Relaxed structures from a DFT study of self-trapped holes (a peroxide at charge +2) in amorphous In-Ga-Zn oxide (In:Ga:Zn = 2:3:1)

They can include metastable forms and reference structures, such as a clean host or a free molecule. Learned potentials proposed many of the starting structures, and made any amorphous part.

A periodic cell (Ga36In24O102Zn12, charge +2), relaxed in r2SCAN:
174
Lattice="12.9451 0 0 0 12.9451 0 0 0 12.9451" pbc="T T T"
Ga 3.48 9.21 0.036
Ga 0.171 6.694 0.13
O 0.304 1.315 0.346
In 12.91 3.476 0.256
In 2.973 5.685 0.316
O 10.152 9.252 0.277
O 5.684 0.127 0.504
In 7.771 0.262 0.639
O 7.105 3.432 0.593
O 0.708 11.546 0.553
O 11.971 5.419 0.658
O 9.347 1.789 0.936
O 6.447 6.427 0.907
Zn 5.312 3.287 0.998
O 1.768 4.071 1.043
O 12.927 9.192 1.398
O 6.978 9.279 1.428
In 1.959 0.73 1.511
O 1.461 6.921 1.479
O 3.95 2.141 1.684
O 4.254 4.797 1.719
In 8.091 7.537 1.665
In 11.193 1.086 1.76
Ga 11.076 9.177 1.812
O 8.881 5.359 1.908
O 3.099 9.421 1.88
Ga 8.111 2.798 2.033
O 11.848 3.042 2.083
O 8.424 11.824 2.076
Ga 12.924 11.252 2.27
In 10.865 4.994 2.444
In 5.207 0.557 2.534
O 7.125 1.334 2.481
Ga 2.882 3.542 2.453
O 10.983 7.407 2.502
Ga 1.463 8.65 2.504
O 11.133 10.853 2.507
Zn 5.546 5.928 2.741
Ga 7.179 10.597 2.672
O 12.871 0.086 2.798
O 3.18 12.539 2.818
O 9.728 8.135 2.972
Ga 3.772 10.746 3.009
O 5.532 11.349 3.073
O 1.84 2.092 3.239
Zn 0.93 5.889 3.234
O 1.06 10.329 3.415
O 9.06 3.404 3.518
O 6.501 4.224 3.512
O 10.483 0.773 3.744
Zn 0.12 3.039 3.695
O 7.276 6.806 3.67
O 2.311 4.682 3.837
Ga 8.196 5.153 3.75
In 9.678 11.777 3.803
O 12.345 4.89 3.941
O 1.085 7.657 4.015
O 8.323 10.203 4.146
O 4.904 1.607 4.435
O 4.583 6.545 4.355
O 9.804 5.876 4.602
Ga 12.378 0.162 4.666
In 2.818 0.874 4.766
Ga 5.641 3.301 4.816
Ga 9.774 7.714 4.847
O 3.342 10.219 4.757
In 9.259 1.952 5.032
Ga 3.338 5.474 5.135
Ga 1.584 10.748 5.126
O 12.614 1.896 5.211
O 11.284 8.696 5.249
O 11.295 11.729 5.267
O 1.178 12.515 5.315
O 8.064 0.276 5.378
O 5.953 9.182 5.396
Ga 0.11 8.05 5.503
In 6.135 7.129 5.598
Ga 7.62 9.906 5.823
O 4.364 4.102 5.871
In 11.336 4.996 5.932
Ga 4.765 10.582 5.932
O 4.111 12.503 5.977
O 6.837 2.729 6.146
O 8.412 8.076 6.054
In 5.987 0.669 6.183
O 10.09 3.349 6.264
O 0.793 9.617 6.385
O 6.486 11.413 6.366
O 12.645 6.621 6.515
O 2.388 1.953 6.634
O 2.476 6.26 6.554
O 7.357 5.514 6.655
In 11.374 10.267 6.704
Ga 0.565 2.332 6.766
O 0.161 4.103 6.859
O 9.052 10.661 7.021
Ga 8.484 12.492 7.068
O 9.9 0.673 7.369
Ga 1.014 5.596 7.55
O 10.216 6.098 7.541
Ga 8.51 6.722 7.456
Zn 3.172 0.317 7.636
Zn 3.663 3.291 7.59
Ga 6.761 3.982 7.552
O 5.414 7.265 7.657
O 4.383 10.2 7.751
O 4.835 1.457 7.872
Zn 3.695 6.566 8.032
O 12.872 1.437 8.219
In 9.92 2.631 8.18
O 7.178 0.005 8.342
O 11.079 8.802 8.306
In 2.388 9.832 8.348
Zn 5.799 11.421 8.312
O 2.176 11.886 8.44
O 5.2 4.343 8.542
O 11.89 11.385 8.507
O 2.392 4.737 8.731
Ga 11.408 6.923 8.688
O 7.967 3.19 8.765
Zn 0.495 12.604 8.78
O 8.033 7.778 8.851
In 8.979 9.628 9.003
Zn 10.604 12.77 8.993
O 11.236 3.972 9.142
O 0.227 6.46 9.059
O 3.092 7.996 9.246
In 6 8.408 9.241
O 6.957 10.306 9.388
O 0.69 9.399 9.515
Ga 4.922 1.397 9.717
Ga 11.908 9.929 9.739
O 3.143 1.786 9.812
O 10.505 1.448 9.995
In 12.399 2.4 10.016
O 9.439 11.566 9.969
Ga 5.212 4.439 10.39
In 1.384 7.674 10.422
In 7.5 12.317 10.365
Ga 2.1 4.517 10.521
O 10.695 6.443 10.468
O 5.31 12.695 10.509
Ga 7.707 2.731 10.558
O 0.475 0.438 10.705
O 5.857 2.7 10.697
Ga 10.525 4.63 10.713
O 10.277 9.25 10.654
Ga 2.065 1.35 11.175
O 1.149 3.071 11.178
O 6.326 5.613 11.23
O 8.848 4.018 11.267
O 6.194 8.502 11.321
O 8.095 1.145 11.422
O 3.702 4.626 11.415
O 12.19 10.87 11.457
O 1.389 5.945 11.703
O 11.38 3.286 11.791
Ga 10.39 7.796 11.832
Zn 10.018 1.697 11.93
O 12.392 8.008 12.011
O 1.919 9.109 12.041
In 9.972 10.981 12.046
Ga 4.531 12.401 12.221
Ga 5.717 7.037 12.261
O 7.869 11.412 12.266
Ga 12.711 12.653 12.274
O 2.909 0.358 12.477
Ga 0.312 9.783 12.568
Zn 6.559 9.968 12.568
O 4.612 10.58 12.562
O 8.963 6.991 12.682
In 7.931 5.177 12.756
O 3.997 7.44 12.758
O 10.903 12.868 12.773

A periodic cell (Ga36In24O102Zn12, charge +2), relaxed in HSE06:
174
Lattice="12.9451 0 0 0 12.9451 0 0 0 12.9451" pbc="T T T"
Ga 3.476 9.199 0.021
Ga 0.183 6.681 0.107
O 10.173 9.256 0.249
In 12.912 3.455 0.253
In 2.963 5.671 0.295
O 0.352 1.308 0.355
O 5.68 0.077 0.528
O 0.697 11.522 0.534
In 7.76 0.239 0.649
O 7.115 3.455 0.611
O 11.993 5.407 0.646
O 9.336 1.754 0.934
O 6.461 6.412 0.929
Zn 5.325 3.301 1.033
O 1.764 4.068 1.041
O 1.472 6.911 1.45
O 12.935 9.161 1.361
In 2.013 0.778 1.501
O 6.991 9.276 1.456
O 3.948 2.147 1.693
O 4.245 4.809 1.711
In 8.087 7.53 1.667
In 11.168 1.077 1.774
Ga 11.099 9.159 1.776
O 8.901 5.34 1.907
O 3.107 9.415 1.863
Ga 8.12 2.774 2.02
O 11.829 3.024 2.059
O 8.409 11.817 2.093
Ga 12.931 11.267 2.247
O 7.098 1.335 2.447
In 10.878 4.994 2.405
In 5.201 0.55 2.546
Ga 2.879 3.561 2.455
O 10.954 7.428 2.508
Ga 1.465 8.646 2.467
O 11.154 10.818 2.497
Ga 7.163 10.598 2.697
O 12.83 0.084 2.794
Zn 5.539 5.924 2.772
O 3.176 12.551 2.806
O 9.716 8.108 2.953
Ga 3.745 10.751 3.001
O 5.509 11.343 3.073
O 1.842 2.106 3.24
Zn 0.935 5.89 3.229
O 1.092 10.345 3.354
O 9.027 3.375 3.52
O 6.482 4.236 3.543
O 10.439 0.748 3.739
Zn 0.093 3.017 3.682
Ga 8.198 5.132 3.733
O 7.298 6.8 3.67
O 2.338 4.716 3.832
In 9.707 11.732 3.772
O 12.332 4.881 3.9
O 1.046 7.673 3.973
O 8.311 10.224 4.165
O 4.899 1.61 4.431
O 4.617 6.545 4.415
O 9.782 5.862 4.612
Ga 12.377 0.143 4.663
O 3.321 10.228 4.748
In 2.806 0.881 4.763
Ga 5.623 3.303 4.838
Ga 9.715 7.698 4.83
In 9.26 1.94 5.032
Ga 1.552 10.729 5.092
O 12.605 1.874 5.203
Ga 3.356 5.469 5.155
O 11.213 8.669 5.251
O 11.28 11.721 5.257
O 1.175 12.5 5.291
O 8.014 0.33 5.426
O 5.94 9.206 5.401
Ga 0.045 8.043 5.45
In 6.192 7.161 5.596
Ga 7.6 9.937 5.833
O 4.326 4.075 5.881
In 11.335 4.994 5.905
Ga 4.739 10.61 5.92
O 4.092 12.525 5.955
O 8.369 8.066 6.059
In 5.96 0.687 6.196
O 6.796 2.743 6.174
O 10.103 3.333 6.253
O 0.656 9.638 6.284
O 6.459 11.433 6.365
O 12.672 6.591 6.452
O 2.367 1.935 6.622
O 2.498 6.257 6.585
O 7.341 5.527 6.703
In 11.42 10.256 6.679
Ga 0.552 2.332 6.756
O 0.15 4.099 6.804
O 9.027 10.671 7.02
Ga 8.469 12.507 7.074
O 9.889 0.676 7.375
Ga 1.01 5.569 7.541
O 10.244 6.101 7.52
Ga 8.537 6.706 7.452
Zn 3.174 0.324 7.618
Zn 3.615 3.327 7.629
Ga 6.754 3.978 7.577
O 5.498 7.375 7.692
O 4.335 10.275 7.727
O 4.829 1.429 7.899
Zn 3.7 6.916 7.885
O 12.867 1.459 8.224
In 9.929 2.631 8.17
O 11.095 8.814 8.296
Zn 5.841 11.358 8.31
O 7.185 12.912 8.376
O 11.891 11.391 8.493
O 5.206 4.326 8.562
In 2.474 9.957 8.573
O 2.196 11.97 8.568
O 2.264 4.585 8.71
Ga 11.397 6.93 8.69
O 7.986 3.185 8.765
Zn 0.47 12.629 8.792
O 8.164 7.748 8.889
O 0.223 6.488 9.017
In 9.025 9.649 8.976
Zn 10.594 12.773 8.988
O 11.232 3.96 9.149
O 3.083 8.062 9.3
In 6.185 8.311 9.35
O 6.998 10.259 9.397
O 0.696 9.414 9.519
Ga 4.929 1.392 9.738
Ga 11.915 9.944 9.728
O 3.177 1.846 9.887
O 10.515 1.451 9.99
In 12.398 2.405 10.021
O 9.449 11.564 9.979
Ga 5.214 4.431 10.397
In 1.349 7.661 10.403
In 7.511 12.311 10.377
Ga 2.099 4.47 10.507
O 10.703 6.432 10.464
O 5.327 12.697 10.534
Ga 7.722 2.726 10.554
O 10.293 9.25 10.638
O 0.471 0.448 10.72
O 5.88 2.702 10.7
Ga 10.524 4.619 10.714
Ga 2.063 1.343 11.188
O 1.131 3.057 11.202
O 6.314 5.62 11.239
O 8.843 4.03 11.265
O 8.102 1.141 11.42
O 3.693 4.638 11.396
O 6.256 8.47 11.392
O 12.191 10.872 11.445
O 1.39 5.938 11.673
O 11.376 3.28 11.796
Ga 10.389 7.795 11.813
Zn 10.024 1.675 11.926
O 12.4 7.993 11.988
O 1.924 9.11 12.014
In 9.991 10.981 12.031
Ga 4.536 12.385 12.225
Ga 5.71 7.016 12.303
O 7.892 11.413 12.269
Ga 12.725 12.658 12.287
O 2.918 0.342 12.479
Ga 0.316 9.777 12.544
O 4.613 10.556 12.526
Zn 6.572 9.978 12.607
O 8.984 6.98 12.699
In 7.94 5.18 12.756
O 3.996 7.428 12.768
O 10.923 12.864 12.787

A periodic cell (Ga36In24O102Zn12, charge +1, net moment 1 μB), relaxed in HSE06:
174
Lattice="12.9451 0 0 0 12.9451 0 0 0 12.9451" pbc="T T T"
Ga 3.477 9.196 0.036
In 12.93 3.45 0.171
In 2.825 5.703 0.246
O 0.276 1.299 0.331
O 10.155 9.124 0.341
O 11.942 5.294 0.377
O 5.686 0.088 0.483
O 0.735 11.583 0.547
In 7.77 0.202 0.631
Ga 12.755 6.907 0.636
O 7.097 3.453 0.662
O 9.336 1.728 0.924
Zn 5.262 3.375 0.912
O 1.736 4.053 1.03
O 6.551 6.51 1.01
In 8.262 7.735 1.413
O 0.043 9.251 1.397
O 6.918 9.324 1.419
In 1.877 0.647 1.502
O 1.475 6.921 1.495
O 4.207 4.872 1.634
O 3.981 2.19 1.668
In 11.189 1.09 1.751
O 8.944 5.406 1.909
O 3.146 9.432 1.885
Ga 8.117 2.698 2.012
O 11.832 3.041 2.022
Ga 10.98 8.912 2.007
O 8.476 11.763 2.011
O 11.652 7.178 2.136
Ga 12.895 11.146 2.226
In 10.973 5.1 2.29
Ga 2.867 3.543 2.407
In 5.173 0.595 2.494
O 7.115 1.259 2.461
Ga 1.509 8.664 2.502
O 11.148 10.68 2.525
Zn 5.461 5.977 2.687
Ga 7.163 10.635 2.671
O 12.809 0.006 2.768
O 3.175 12.567 2.805
O 9.413 8.4 2.97
Ga 3.76 10.773 3.031
O 5.509 11.389 3.043
O 1.827 2.072 3.19
Zn 0.925 5.921 3.297
O 1.132 10.362 3.391
O 8.96 3.329 3.522
Zn 0.085 3.007 3.631
O 6.474 4.389 3.554
O 10.434 0.722 3.715
Ga 8.289 5.103 3.693
In 9.748 11.679 3.72
O 2.346 4.692 3.807
O 12.344 4.85 3.894
O 7.201 6.701 3.889
O 1.185 7.691 4.037
O 8.17 10.457 4.241
O 4.893 1.688 4.409
O 4.593 6.589 4.369
O 9.806 5.909 4.548
Ga 12.389 0.119 4.643
In 2.807 0.896 4.743
Ga 9.738 7.771 4.654
Ga 5.631 3.381 4.833
O 3.353 10.251 4.788
In 9.279 1.903 5.03
Ga 3.319 5.509 5.121
Ga 1.574 10.742 5.13
O 12.61 1.863 5.168
O 11.264 8.688 5.166
O 11.288 11.711 5.257
O 1.184 12.516 5.293
Ga 0.085 8.063 5.439
O 7.947 0.384 5.457
O 5.926 9.164 5.56
In 6.008 7.118 5.793
O 4.354 4.173 5.886
In 11.331 5.001 5.854
Ga 7.594 9.923 5.876
O 8.434 8.097 5.966
Ga 4.736 10.618 6.006
O 4.086 12.553 5.957
In 5.935 0.721 6.142
O 6.79 2.809 6.162
O 10.108 3.335 6.22
O 0.673 9.643 6.318
O 12.659 6.591 6.392
O 6.441 11.449 6.44
O 2.477 6.288 6.55
O 2.384 1.963 6.602
Ga 0.558 2.327 6.72
O 7.318 5.58 6.731
In 11.398 10.229 6.669
O 0.149 4.093 6.817
O 9.014 10.678 7.049
Ga 8.414 12.507 7.072
O 9.872 0.663 7.328
Ga 8.579 6.771 7.355
Ga 0.993 5.598 7.485
O 10.241 6.076 7.492
Zn 3.151 0.343 7.647
Zn 3.676 3.323 7.586
Ga 6.787 4.006 7.591
O 5.334 7.254 7.812
O 4.344 10.258 7.811
O 4.856 1.456 7.856
In 9.947 2.621 8.139
Zn 3.585 6.578 8.136
O 12.889 1.425 8.179
O 11.058 8.795 8.288
Zn 5.813 11.407 8.388
O 2.158 11.88 8.45
O 7.206 12.936 8.436
O 11.875 11.359 8.487
O 5.248 4.318 8.598
In 2.44 9.855 8.578
O 2.427 4.709 8.673
Ga 11.391 6.902 8.664
O 8.019 3.189 8.759
O 8.093 7.792 8.782
Zn 0.466 12.583 8.753
Zn 10.558 12.729 8.945
O 0.212 6.475 8.964
In 9.008 9.642 9.003
O 11.238 3.936 9.143
O 3.004 7.987 9.345
In 6.112 8.335 9.332
O 6.977 10.257 9.435
O 0.652 9.363 9.568
Ga 4.974 1.361 9.694
Ga 11.889 9.931 9.74
O 3.174 1.659 9.773
O 10.503 1.41 9.93
In 12.401 2.356 9.977
O 9.482 11.517 10.014
Ga 5.257 4.381 10.439
O 10.729 6.4 10.428
In 7.553 12.286 10.395
Ga 7.773 2.702 10.542
Ga 2.17 4.463 10.474
In 1.266 7.601 10.496
O 5.337 12.663 10.504
O 0.466 0.396 10.692
O 5.926 2.642 10.68
Ga 10.56 4.585 10.734
O 10.3 9.215 10.667
Ga 2.07 1.302 11.136
O 1.175 3.007 11.095
O 8.862 4.014 11.285
O 8.13 1.118 11.428
O 3.744 4.448 11.437
O 6.31 5.553 11.366
O 6.24 8.424 11.388
O 1.497 5.842 11.537
O 12.175 10.838 11.491
O 11.381 3.161 11.74
Ga 10.463 7.738 11.791
Zn 10.053 1.601 11.897
O 1.938 9.132 12.019
O 12.421 7.956 12.071
In 9.989 10.883 12.128
Ga 4.52 12.395 12.199
O 7.895 11.367 12.264
Ga 12.698 12.631 12.266
Ga 5.712 6.996 12.367
O 2.909 0.358 12.475
O 4.583 10.565 12.485
O 8.994 6.922 12.562
Ga 0.335 9.769 12.569
Zn 6.507 9.986 12.56
In 7.963 5.145 12.812
O 4.002 7.421 12.821
O 10.895 12.813 12.787
